Relaxed structures from a DFT study of these cases:
- a 2-atom Ag cluster on Ta(110)
- a single Ag adatom on Ta(110)
- a 3-atom Ag cluster on Ta(110)
- a 4-atom Ag cluster on Ta(110)
- a 5-atom Ag cluster on Ta(110)
- a 6-atom Ag cluster on Ta(110)

They can include metastable forms and reference structures, such as a clean host or a free molecule. Learned potentials proposed many of the starting structures, and made any amorphous part.

A slab (AgTa96), relaxed in r2SCAN+rVV10 with the first 48 atoms held:
97
Lattice="11.4114 -8.0691 0 7.6076 10.7588 0 0 0 25.5" pbc="T T F"
Ta 7.608 -5.379 2
Ta 10.46 -5.379 2
Ta 3.804 -2.69 2
Ta 6.657 -2.69 2
Ta 9.51 -2.69 2
Ta 12.362 -2.69 2
Ta 0 0 2
Ta 2.853 0 2
Ta 5.706 0 2
Ta 8.559 0 2
Ta 11.411 0 2
Ta 14.264 0 2
Ta 1.902 2.69 2
Ta 4.755 2.69 2
Ta 7.608 2.69 2
Ta 10.46 2.69 2
Ta 13.313 2.69 2
Ta 16.166 2.69 2
Ta 3.804 5.379 2
Ta 6.657 5.379 2
Ta 9.51 5.379 2
Ta 12.362 5.379 2
Ta 5.706 8.069 2
Ta 8.559 8.069 2
Ta 9.51 -6.724 4.329
Ta 5.706 -4.035 4.329
Ta 8.559 -4.035 4.329
Ta 11.411 -4.035 4.329
Ta 1.902 -1.345 4.329
Ta 4.755 -1.345 4.329
Ta 7.608 -1.345 4.329
Ta 10.46 -1.345 4.329
Ta 13.313 -1.345 4.329
Ta 0.951 1.345 4.329
Ta 3.804 1.345 4.329
Ta 6.657 1.345 4.329
Ta 9.51 1.345 4.329
Ta 12.362 1.345 4.329
Ta 15.215 1.345 4.329
Ta 2.853 4.035 4.329
Ta 5.706 4.035 4.329
Ta 8.559 4.035 4.329
Ta 11.411 4.035 4.329
Ta 14.264 4.035 4.329
Ta 4.755 6.724 4.329
Ta 7.608 6.724 4.329
Ta 10.46 6.724 4.329
Ta 6.657 9.414 4.329
Ta 7.606 -5.378 6.645
Ta 10.459 -5.381 6.644
Ta 9.504 -2.692 6.647
Ta 12.361 -2.691 6.644
Ta 0.002 -0.001 6.645
Ta 5.718 0.018 6.613
Ta 8.559 0 6.638
Ta 11.411 0 6.639
Ta 14.265 0.002 6.644
Ta 1.902 2.684 6.647
Ta 4.754 2.69 6.638
Ta 7.608 2.69 6.637
Ta 10.461 2.69 6.638
Ta 13.314 2.696 6.647
Ta 16.168 2.691 6.644
Ta 3.805 5.379 6.639
Ta 6.657 5.38 6.638
Ta 9.497 5.361 6.613
Ta 5.711 8.071 6.647
Ta 3.804 -2.69 6.665
Ta 6.652 -2.688 6.652
Ta 2.856 -0.004 6.652
Ta 12.359 5.384 6.652
Ta 8.564 8.068 6.652
Ta 9.509 -6.724 8.874
Ta 5.673 -4.011 8.915
Ta 8.546 -4.041 8.88
Ta 11.412 -4.034 8.867
Ta 1.935 -1.368 8.914
Ta 4.805 -1.274 8.881
Ta 7.612 -1.345 8.886
Ta 10.458 -1.342 8.871
Ta 13.313 -1.345 8.873
Ta 0.949 1.331 8.88
Ta 3.803 1.349 8.886
Ta 6.66 1.349 8.875
Ta 9.512 1.343 8.87
Ta 12.359 1.346 8.871
Ta 15.215 1.345 8.867
Ta 2.856 4.033 8.871
Ta 5.703 4.037 8.87
Ta 8.556 4.03 8.875
Ta 11.413 4.03 8.886
Ta 14.266 4.048 8.88
Ta 4.757 6.722 8.871
Ta 7.603 6.724 8.886
Ta 10.41 6.653 8.881
Ta 6.669 9.42 8.88
Ag 3.805 -2.69 11.016

A slab (AgTa96), relaxed in RPBE with the first 48 atoms held:
97
Lattice="11.5673 -8.1793 0 7.7115 10.9058 0 0 0 25.8483" pbc="T T F"
Ta 7.712 -5.453 2.027
Ta 10.603 -5.452 2.027
Ta 3.856 -2.727 2.027
Ta 6.748 -2.727 2.027
Ta 9.64 -2.727 2.027
Ta 12.531 -2.727 2.027
Ta 0 0 2.027
Ta 2.892 0 2.027
Ta 5.784 0 2.027
Ta 8.676 0 2.027
Ta 11.567 0 2.027
Ta 14.459 0 2.027
Ta 1.928 2.727 2.027
Ta 4.82 2.727 2.027
Ta 7.712 2.727 2.027
Ta 10.603 2.727 2.027
Ta 13.495 2.727 2.027
Ta 16.387 2.727 2.027
Ta 3.856 5.452 2.027
Ta 6.748 5.452 2.027
Ta 9.64 5.452 2.027
Ta 12.531 5.452 2.027
Ta 5.784 8.179 2.027
Ta 8.676 8.179 2.027
Ta 9.64 -6.816 4.388
Ta 5.784 -4.09 4.388
Ta 8.676 -4.09 4.388
Ta 11.567 -4.09 4.388
Ta 1.928 -1.363 4.388
Ta 4.82 -1.363 4.388
Ta 7.712 -1.363 4.388
Ta 10.603 -1.363 4.388
Ta 13.495 -1.363 4.388
Ta 0.964 1.363 4.388
Ta 3.856 1.363 4.388
Ta 6.748 1.363 4.388
Ta 9.64 1.363 4.388
Ta 12.531 1.363 4.388
Ta 15.423 1.363 4.388
Ta 2.892 4.09 4.388
Ta 5.784 4.09 4.388
Ta 8.676 4.09 4.388
Ta 11.567 4.09 4.388
Ta 14.459 4.09 4.388
Ta 4.82 6.816 4.388
Ta 7.712 6.816 4.388
Ta 10.603 6.816 4.388
Ta 6.748 9.542 4.388
Ta 7.71 -5.452 6.737
Ta 10.602 -5.454 6.737
Ta 6.742 -2.726 6.746
Ta 9.634 -2.728 6.739
Ta 12.53 -2.728 6.737
Ta 0.002 -0.001 6.737
Ta 2.895 -0.006 6.746
Ta 5.796 0.017 6.707
Ta 8.676 0 6.731
Ta 11.567 0 6.732
Ta 14.46 0.002 6.737
Ta 1.928 2.721 6.739
Ta 4.82 2.727 6.731
Ta 7.712 2.726 6.73
Ta 10.604 2.726 6.731
Ta 13.495 2.732 6.739
Ta 16.388 2.728 6.737
Ta 9.627 5.436 6.707
Ta 3.856 5.453 6.732
Ta 6.747 5.453 6.731
Ta 12.528 5.458 6.746
Ta 5.789 8.181 6.739
Ta 8.682 8.178 6.746
Ta 3.856 -2.726 6.759
Ta 9.639 -6.816 8.987
Ta 5.752 -4.067 9.032
Ta 8.663 -4.096 8.99
Ta 11.567 -4.09 8.982
Ta 1.96 -1.386 9.032
Ta 7.716 -1.363 8.998
Ta 10.601 -1.361 8.984
Ta 13.495 -1.363 8.986
Ta 4.868 -1.295 9
Ta 0.963 1.349 8.989
Ta 3.855 1.367 8.998
Ta 6.75 1.366 8.987
Ta 9.642 1.361 8.984
Ta 12.528 1.365 8.984
Ta 15.423 1.363 8.982
Ta 2.895 4.088 8.984
Ta 5.781 4.091 8.984
Ta 8.673 4.086 8.987
Ta 11.568 4.086 8.998
Ta 14.46 4.104 8.99
Ta 10.555 6.748 9
Ta 4.822 6.814 8.984
Ta 7.707 6.815 8.998
Ta 6.761 9.548 8.989
Ag 3.857 -2.727 11.21

A slab (AgTa96), relaxed in PBEsol with the first 48 atoms held:
97
Lattice="11.3674 -8.038 0 7.5783 10.7173 0 0 0 25.4016" pbc="T T F"
Ta 7.579 -5.358 1.992
Ta 10.42 -5.358 1.992
Ta 3.789 -2.68 1.992
Ta 6.631 -2.68 1.992
Ta 9.473 -2.68 1.992
Ta 12.314 -2.68 1.992
Ta 0 0 1.992
Ta 2.842 0 1.992
Ta 5.684 0 1.992
Ta 8.526 0 1.992
Ta 11.367 0 1.992
Ta 14.209 0 1.992
Ta 1.895 2.68 1.992
Ta 4.737 2.68 1.992
Ta 7.579 2.68 1.992
Ta 10.42 2.68 1.992
Ta 13.262 2.68 1.992
Ta 16.104 2.68 1.992
Ta 3.789 5.358 1.992
Ta 6.631 5.358 1.992
Ta 9.473 5.358 1.992
Ta 12.314 5.358 1.992
Ta 5.684 8.038 1.992
Ta 8.526 8.038 1.992
Ta 9.473 -6.698 4.312
Ta 5.684 -4.019 4.312
Ta 8.526 -4.019 4.312
Ta 11.367 -4.019 4.312
Ta 1.895 -1.34 4.312
Ta 4.737 -1.34 4.312
Ta 7.579 -1.34 4.312
Ta 10.42 -1.34 4.312
Ta 13.262 -1.34 4.312
Ta 0.947 1.34 4.312
Ta 3.789 1.34 4.312
Ta 6.631 1.34 4.312
Ta 9.473 1.34 4.312
Ta 12.314 1.34 4.312
Ta 15.156 1.34 4.312
Ta 2.842 4.019 4.312
Ta 5.684 4.019 4.312
Ta 8.526 4.019 4.312
Ta 11.367 4.019 4.312
Ta 14.209 4.019 4.312
Ta 4.737 6.698 4.312
Ta 7.579 6.698 4.312
Ta 10.42 6.698 4.312
Ta 6.631 9.378 4.312
Ta 7.577 -5.357 6.62
Ta 10.419 -5.36 6.619
Ta 3.789 -2.679 6.639
Ta 6.625 -2.68 6.628
Ta 9.467 -2.681 6.621
Ta 12.313 -2.681 6.618
Ta 0.002 -0.001 6.62
Ta 2.844 -0.006 6.628
Ta 5.696 0.018 6.586
Ta 8.526 -0.001 6.612
Ta 11.367 0 6.613
Ta 14.211 0.002 6.618
Ta 1.895 2.674 6.621
Ta 4.736 2.68 6.612
Ta 7.578 2.679 6.611
Ta 10.421 2.679 6.613
Ta 13.262 2.685 6.621
Ta 16.105 2.681 6.619
Ta 9.461 5.341 6.587
Ta 3.789 5.359 6.613
Ta 6.631 5.359 6.613
Ta 12.313 5.365 6.628
Ta 5.689 8.04 6.621
Ta 8.532 8.039 6.628
Ta 9.473 -6.698 8.838
Ta 8.514 -4.024 8.841
Ta 11.367 -4.019 8.833
Ta 4.785 -1.27 8.844
Ta 7.583 -1.34 8.848
Ta 10.418 -1.338 8.835
Ta 13.262 -1.34 8.836
Ta 0.947 1.327 8.841
Ta 3.788 1.344 8.848
Ta 6.634 1.343 8.836
Ta 9.476 1.338 8.833
Ta 12.313 1.341 8.835
Ta 15.157 1.34 8.833
Ta 2.844 4.018 8.835
Ta 5.681 4.021 8.833
Ta 8.523 4.015 8.837
Ta 11.369 4.015 8.848
Ta 14.21 4.032 8.841
Ta 10.371 6.629 8.844
Ta 4.738 6.697 8.835
Ta 7.574 6.698 8.848
Ta 6.643 9.383 8.841
Ta 5.653 -3.997 8.889
Ta 1.926 -1.361 8.889
Ag 3.79 -2.68 10.961

A slab (Ag2Ta96), relaxed in r2SCAN+rVV10 with the first 48 atoms held:
98
Lattice="11.4114 -8.0691 0 7.6076 10.7588 0 0 0 25.5" pbc="T T F"
Ta 7.608 -5.379 2
Ta 10.46 -5.379 2
Ta 3.804 -2.69 2
Ta 6.657 -2.69 2
Ta 9.51 -2.69 2
Ta 12.362 -2.69 2
Ta 0 0 2
Ta 2.853 0 2
Ta 5.706 0 2
Ta 8.559 0 2
Ta 11.411 0 2
Ta 14.264 0 2
Ta 1.902 2.69 2
Ta 4.755 2.69 2
Ta 7.608 2.69 2
Ta 10.46 2.69 2
Ta 13.313 2.69 2
Ta 16.166 2.69 2
Ta 3.804 5.379 2
Ta 6.657 5.379 2
Ta 9.51 5.379 2
Ta 12.362 5.379 2
Ta 5.706 8.069 2
Ta 8.559 8.069 2
Ta 9.51 -6.724 4.329
Ta 5.706 -4.035 4.329
Ta 8.559 -4.035 4.329
Ta 11.411 -4.035 4.329
Ta 1.902 -1.345 4.329
Ta 4.755 -1.345 4.329
Ta 7.608 -1.345 4.329
Ta 10.46 -1.345 4.329
Ta 13.313 -1.345 4.329
Ta 0.951 1.345 4.329
Ta 3.804 1.345 4.329
Ta 6.657 1.345 4.329
Ta 9.51 1.345 4.329
Ta 12.362 1.345 4.329
Ta 15.215 1.345 4.329
Ta 2.853 4.035 4.329
Ta 5.706 4.035 4.329
Ta 8.559 4.035 4.329
Ta 11.411 4.035 4.329
Ta 14.264 4.035 4.329
Ta 4.755 6.724 4.329
Ta 7.608 6.724 4.329
Ta 10.46 6.724 4.329
Ta 6.657 9.414 4.329
Ta 10.46 -5.389 6.647
Ta 9.506 -2.695 6.647
Ta 12.362 -2.692 6.64
Ta 15.212 -2.69 6.633
Ta 2.866 0.011 6.627
Ta 5.723 0.018 6.606
Ta 8.562 0 6.633
Ta 11.412 0.002 6.64
Ta 14.268 0.005 6.646
Ta 1.901 2.683 6.643
Ta 4.753 2.689 6.631
Ta 7.61 2.691 6.631
Ta 10.462 2.696 6.643
Ta 13.314 2.699 6.647
Ta 16.168 2.691 6.647
Ta 6.64 5.361 6.606
Ta 9.497 5.369 6.628
Ta 15.214 5.378 6.647
Ta 6.65 -2.691 6.657
Ta 12.36 5.385 6.654
Ta 5.713 8.071 6.657
Ta 8.564 8.072 6.675
Ta 11.406 8.066 6.675
Ta 7.61 10.753 6.654
Ta 8.552 -4.043 8.876
Ta 11.415 -4.038 8.866
Ta 1.98 -1.294 8.926
Ta 4.828 -1.274 8.87
Ta 7.625 -1.341 8.887
Ta 10.459 -1.344 8.871
Ta 13.315 -1.346 8.871
Ta 16.15 -1.348 8.887
Ta 0.949 1.331 8.893
Ta 6.668 1.349 8.871
Ta 9.509 1.345 8.869
Ta 12.359 1.348 8.866
Ta 3.807 1.354 8.885
Ta 15.222 1.353 8.876
Ta 2.854 4.034 8.869
Ta 5.695 4.031 8.871
Ta 8.555 4.025 8.885
Ta 11.414 4.049 8.893
Ta 14.267 4.047 8.881
Ta 17.115 4.022 8.881
Ta 7.535 6.654 8.87
Ta 10.383 6.673 8.927
Ta 13.274 6.74 8.923
Ta 6.696 9.399 8.923
Ag 3.849 -2.66 11.044
Ag 8.51 8.042 11.044

A slab (Ag2Ta96), relaxed in r2SCAN+rVV10 with the first 48 atoms held:
98
Lattice="11.4114 -8.0691 0 7.6076 10.7588 0 0 0 25.5" pbc="T T F"
Ta 7.608 -5.379 2
Ta 10.46 -5.379 2
Ta 3.804 -2.69 2
Ta 6.657 -2.69 2
Ta 9.51 -2.69 2
Ta 12.362 -2.69 2
Ta 0 0 2
Ta 2.853 0 2
Ta 5.706 0 2
Ta 8.559 0 2
Ta 11.411 0 2
Ta 14.264 0 2
Ta 1.902 2.69 2
Ta 4.755 2.69 2
Ta 7.608 2.69 2
Ta 10.46 2.69 2
Ta 13.313 2.69 2
Ta 16.166 2.69 2
Ta 3.804 5.379 2
Ta 6.657 5.379 2
Ta 9.51 5.379 2
Ta 12.362 5.379 2
Ta 5.706 8.069 2
Ta 8.559 8.069 2
Ta 9.51 -6.724 4.329
Ta 5.706 -4.035 4.329
Ta 8.559 -4.035 4.329
Ta 11.411 -4.035 4.329
Ta 1.902 -1.345 4.329
Ta 4.755 -1.345 4.329
Ta 7.608 -1.345 4.329
Ta 10.46 -1.345 4.329
Ta 13.313 -1.345 4.329
Ta 0.951 1.345 4.329
Ta 3.804 1.345 4.329
Ta 6.657 1.345 4.329
Ta 9.51 1.345 4.329
Ta 12.362 1.345 4.329
Ta 15.215 1.345 4.329
Ta 2.853 4.035 4.329
Ta 5.706 4.035 4.329
Ta 8.559 4.035 4.329
Ta 11.411 4.035 4.329
Ta 14.264 4.035 4.329
Ta 4.755 6.724 4.329
Ta 7.608 6.724 4.329
Ta 10.46 6.724 4.329
Ta 6.657 9.414 4.329
Ta 7.612 -5.378 6.65
Ta 3.804 -2.685 6.648
Ta 6.657 -2.69 6.647
Ta 9.51 -2.695 6.65
Ta 12.364 -2.689 6.647
Ta 5.702 -0.001 6.648
Ta 8.557 -0.002 6.646
Ta 11.412 -0.005 6.644
Ta 14.263 0.001 6.635
Ta 1.917 2.712 6.635
Ta 4.753 2.691 6.648
Ta 7.603 2.689 6.644
Ta 10.461 2.69 6.647
Ta 13.318 2.691 6.644
Ta 16.167 2.688 6.647
Ta 3.815 5.395 6.614
Ta 6.658 5.379 6.635
Ta 9.509 5.384 6.645
Ta 12.364 5.382 6.646
Ta 5.695 8.053 6.614
Ta 8.557 8.07 6.648
Ta 7.592 10.738 6.635
Ta 10.467 -5.384 6.665
Ta 2.845 0.005 6.667
Ta 8.566 -4.04 8.887
Ta 11.44 -4.04 8.926
Ta 10.462 -1.356 8.881
Ta 4.748 -1.34 8.882
Ta 7.608 -1.344 8.873
Ta 13.312 -1.336 8.888
Ta 0.95 1.346 8.87
Ta 6.646 1.342 8.879
Ta 9.51 1.346 8.873
Ta 12.368 1.341 8.873
Ta 15.207 1.343 8.888
Ta 3.786 1.372 8.927
Ta 5.713 4.037 8.889
Ta 8.554 4.037 8.874
Ta 11.411 4.034 8.874
Ta 14.276 4.036 8.882
Ta 17.132 4.01 8.926
Ta 2.901 4.105 8.883
Ta 4.755 6.724 8.885
Ta 7.608 6.716 8.889
Ta 10.46 6.736 8.879
Ta 13.312 6.723 8.873
Ta 6.607 9.345 8.883
Ta 9.478 9.423 8.927
Ag 11.412 -8.034 11.052
Ag 13.284 -5.393 11.052

A slab (Ag2Ta96), relaxed in RPBE with the first 48 atoms held:
98
Lattice="11.5673 -8.1793 0 7.7115 10.9058 0 0 0 25.8483" pbc="T T F"
Ta 7.712 -5.453 2.027
Ta 10.603 -5.452 2.027
Ta 3.856 -2.727 2.027
Ta 6.748 -2.727 2.027
Ta 9.64 -2.727 2.027
Ta 12.531 -2.727 2.027
Ta 0 0 2.027
Ta 2.892 0 2.027
Ta 5.784 0 2.027
Ta 8.676 0 2.027
Ta 11.567 0 2.027
Ta 14.459 0 2.027
Ta 1.928 2.727 2.027
Ta 4.82 2.727 2.027
Ta 7.712 2.727 2.027
Ta 10.603 2.727 2.027
Ta 13.495 2.727 2.027
Ta 16.387 2.727 2.027
Ta 3.856 5.452 2.027
Ta 6.748 5.452 2.027
Ta 9.64 5.452 2.027
Ta 12.531 5.452 2.027
Ta 5.784 8.179 2.027
Ta 8.676 8.179 2.027
Ta 9.64 -6.816 4.388
Ta 5.784 -4.09 4.388
Ta 8.676 -4.09 4.388
Ta 11.567 -4.09 4.388
Ta 1.928 -1.363 4.388
Ta 4.82 -1.363 4.388
Ta 7.712 -1.363 4.388
Ta 10.603 -1.363 4.388
Ta 13.495 -1.363 4.388
Ta 0.964 1.363 4.388
Ta 3.856 1.363 4.388
Ta 6.748 1.363 4.388
Ta 9.64 1.363 4.388
Ta 12.531 1.363 4.388
Ta 15.423 1.363 4.388
Ta 2.892 4.09 4.388
Ta 5.784 4.09 4.388
Ta 8.676 4.09 4.388
Ta 11.567 4.09 4.388
Ta 14.459 4.09 4.388
Ta 4.82 6.816 4.388
Ta 7.712 6.816 4.388
Ta 10.603 6.816 4.388
Ta 6.748 9.542 4.388
Ta 10.603 -5.462 6.74
Ta 6.74 -2.727 6.749
Ta 9.636 -2.732 6.739
Ta 12.53 -2.729 6.733
Ta 15.42 -2.727 6.726
Ta 2.904 0.008 6.723
Ta 5.8 0.018 6.699
Ta 8.679 0.001 6.726
Ta 11.568 0.002 6.733
Ta 14.463 0.005 6.739
Ta 1.927 2.719 6.735
Ta 4.818 2.726 6.724
Ta 7.714 2.727 6.724
Ta 10.604 2.734 6.735
Ta 13.496 2.735 6.74
Ta 16.389 2.727 6.739
Ta 6.731 5.435 6.699
Ta 9.627 5.445 6.723
Ta 12.528 5.459 6.746
Ta 15.421 5.452 6.739
Ta 5.791 8.18 6.749
Ta 7.715 10.9 6.746
Ta 8.682 8.183 6.77
Ta 11.561 8.176 6.77
Ta 8.668 -4.097 8.989
Ta 11.572 -4.093 8.979
Ta 7.729 -1.36 8.997
Ta 10.602 -1.362 8.985
Ta 13.497 -1.364 8.985
Ta 16.37 -1.366 8.997
Ta 4.891 -1.295 8.989
Ta 0.962 1.346 9.003
Ta 3.859 1.371 8.997
Ta 6.757 1.366 8.984
Ta 9.638 1.363 8.982
Ta 12.527 1.367 8.979
Ta 15.43 1.371 8.989
Ta 2.893 4.089 8.982
Ta 5.774 4.087 8.984
Ta 8.673 4.082 8.997
Ta 11.569 4.107 9.003
Ta 14.461 4.103 8.992
Ta 17.349 4.077 8.992
Ta 7.64 6.748 8.989
Ta 13.457 6.831 9.032
Ta 6.786 9.528 9.031
Ta 2.005 -1.316 9.052
Ta 10.527 6.769 9.052
Ag 3.937 -2.709 11.24
Ag 8.591 8.164 11.24

A slab (Ag2Ta96), relaxed in PBEsol with the first 48 atoms held:
98
Lattice="11.3674 -8.038 0 7.5783 10.7173 0 0 0 25.4016" pbc="T T F"
Ta 7.579 -5.358 1.992
Ta 10.42 -5.358 1.992
Ta 3.789 -2.68 1.992
Ta 6.631 -2.68 1.992
Ta 9.473 -2.68 1.992
Ta 12.314 -2.68 1.992
Ta 0 0 1.992
Ta 2.842 0 1.992
Ta 5.684 0 1.992
Ta 8.526 0 1.992
Ta 11.367 0 1.992
Ta 14.209 0 1.992
Ta 1.895 2.68 1.992
Ta 4.737 2.68 1.992
Ta 7.579 2.68 1.992
Ta 10.42 2.68 1.992
Ta 13.262 2.68 1.992
Ta 16.104 2.68 1.992
Ta 3.789 5.358 1.992
Ta 6.631 5.358 1.992
Ta 9.473 5.358 1.992
Ta 12.314 5.358 1.992
Ta 5.684 8.038 1.992
Ta 8.526 8.038 1.992
Ta 9.473 -6.698 4.312
Ta 5.684 -4.019 4.312
Ta 8.526 -4.019 4.312
Ta 11.367 -4.019 4.312
Ta 1.895 -1.34 4.312
Ta 4.737 -1.34 4.312
Ta 7.579 -1.34 4.312
Ta 10.42 -1.34 4.312
Ta 13.262 -1.34 4.312
Ta 0.947 1.34 4.312
Ta 3.789 1.34 4.312
Ta 6.631 1.34 4.312
Ta 9.473 1.34 4.312
Ta 12.314 1.34 4.312
Ta 15.156 1.34 4.312
Ta 2.842 4.019 4.312
Ta 5.684 4.019 4.312
Ta 8.526 4.019 4.312
Ta 11.367 4.019 4.312
Ta 14.209 4.019 4.312
Ta 4.737 6.698 4.312
Ta 7.579 6.698 4.312
Ta 10.42 6.698 4.312
Ta 6.631 9.378 4.312
Ta 7.576 -5.359 6.623
Ta 10.42 -5.367 6.622
Ta 6.624 -2.682 6.63
Ta 9.469 -2.685 6.621
Ta 12.313 -2.682 6.614
Ta 15.153 -2.68 6.607
Ta 2.853 0.01 6.601
Ta 5.7 0.017 6.58
Ta 8.529 0 6.607
Ta 11.369 0.003 6.614
Ta 14.213 0.005 6.621
Ta 1.893 2.672 6.617
Ta 4.734 2.679 6.605
Ta 7.581 2.68 6.605
Ta 10.422 2.686 6.617
Ta 13.262 2.688 6.622
Ta 16.106 2.68 6.622
Ta 6.615 5.342 6.58
Ta 9.462 5.349 6.601
Ta 12.312 5.365 6.629
Ta 5.691 8.04 6.63
Ta 8.531 8.042 6.65
Ta 11.362 8.034 6.65
Ta 7.581 10.711 6.629
Ta 8.518 -4.026 8.841
Ta 11.37 -4.022 8.83
Ta 4.809 -1.271 8.835
Ta 7.595 -1.337 8.847
Ta 10.419 -1.339 8.835
Ta 13.264 -1.341 8.835
Ta 16.087 -1.342 8.847
Ta 3.792 1.348 8.845
Ta 6.642 1.343 8.832
Ta 9.473 1.34 8.832
Ta 12.312 1.343 8.83
Ta 15.164 1.347 8.841
Ta 2.842 4.018 8.832
Ta 5.673 4.016 8.832
Ta 8.523 4.011 8.845
Ta 14.211 4.031 8.844
Ta 17.049 4.007 8.844
Ta 7.506 6.63 8.835
Ta 1.971 -1.287 8.895
Ta 0.945 1.326 8.854
Ta 11.37 4.033 8.855
Ta 10.344 6.646 8.895
Ta 13.224 6.714 8.89
Ta 6.669 9.362 8.89
Ag 3.828 -2.649 10.989
Ag 8.485 8.009 10.989

A slab (Ag3Ta96), relaxed in r2SCAN+rVV10 with the first 48 atoms held:
99
Lattice="11.4114 -8.0691 0 7.6076 10.7588 0 0 0 25.5" pbc="T T F"
Ta 7.608 -5.379 2
Ta 10.46 -5.379 2
Ta 3.804 -2.69 2
Ta 6.657 -2.69 2
Ta 9.51 -2.69 2
Ta 12.362 -2.69 2
Ta 0 0 2
Ta 2.853 0 2
Ta 5.706 0 2
Ta 8.559 0 2
Ta 11.411 0 2
Ta 14.264 0 2
Ta 1.902 2.69 2
Ta 4.755 2.69 2
Ta 7.608 2.69 2
Ta 10.46 2.69 2
Ta 13.313 2.69 2
Ta 16.166 2.69 2
Ta 3.804 5.379 2
Ta 6.657 5.379 2
Ta 9.51 5.379 2
Ta 12.362 5.379 2
Ta 5.706 8.069 2
Ta 8.559 8.069 2
Ta 9.51 -6.724 4.329
Ta 5.706 -4.035 4.329
Ta 8.559 -4.035 4.329
Ta 11.411 -4.035 4.329
Ta 1.902 -1.345 4.329
Ta 4.755 -1.345 4.329
Ta 7.608 -1.345 4.329
Ta 10.46 -1.345 4.329
Ta 13.313 -1.345 4.329
Ta 0.951 1.345 4.329
Ta 3.804 1.345 4.329
Ta 6.657 1.345 4.329
Ta 9.51 1.345 4.329
Ta 12.362 1.345 4.329
Ta 15.215 1.345 4.329
Ta 2.853 4.035 4.329
Ta 5.706 4.035 4.329
Ta 8.559 4.035 4.329
Ta 11.411 4.035 4.329
Ta 14.264 4.035 4.329
Ta 4.755 6.724 4.329
Ta 7.608 6.724 4.329
Ta 10.46 6.724 4.329
Ta 6.657 9.414 4.329
Ta 12.36 -2.696 6.644
Ta 15.21 -2.693 6.636
Ta 2.866 0.008 6.631
Ta 5.723 0.01 6.623
Ta 8.579 0.018 6.605
Ta 11.417 0.003 6.636
Ta 14.267 0.006 6.644
Ta 1.901 2.679 6.646
Ta 4.753 2.681 6.639
Ta 7.608 2.69 6.629
Ta 10.462 2.698 6.639
Ta 13.314 2.7 6.646
Ta 6.637 5.361 6.605
Ta 9.492 5.37 6.624
Ta 12.349 5.372 6.632
Ta 7.604 -5.376 6.657
Ta 10.46 -5.388 6.652
Ta 3.804 -2.69 6.688
Ta 6.651 -2.695 6.68
Ta 9.506 -2.695 6.658
Ta 0.004 -0.003 6.657
Ta 16.167 2.699 6.652
Ta 5.709 8.075 6.657
Ta 8.564 8.075 6.68
Ta 9.509 -6.724 8.892
Ta 8.527 -4.023 8.92
Ta 11.409 -4.045 8.877
Ta 1.984 -1.288 8.933
Ta 4.858 -1.296 8.924
Ta 7.696 -1.275 8.871
Ta 10.483 -1.342 8.889
Ta 13.314 -1.345 8.873
Ta 16.144 -1.348 8.889
Ta 0.949 1.332 8.899
Ta 3.808 1.333 8.894
Ta 9.515 1.349 8.873
Ta 12.36 1.348 8.868
Ta 6.668 1.351 8.884
Ta 15.218 1.356 8.878
Ta 2.856 4.031 8.868
Ta 5.701 4.03 8.873
Ta 8.547 4.028 8.884
Ta 11.407 4.046 8.894
Ta 14.266 4.047 8.899
Ta 7.52 6.654 8.871
Ta 10.357 6.675 8.924
Ta 13.23 6.667 8.933
Ta 6.687 9.404 8.919
Ag 6.709 -2.667 11.04
Ag 8.491 8.058 11.04
Ag 3.796 -2.682 11.082
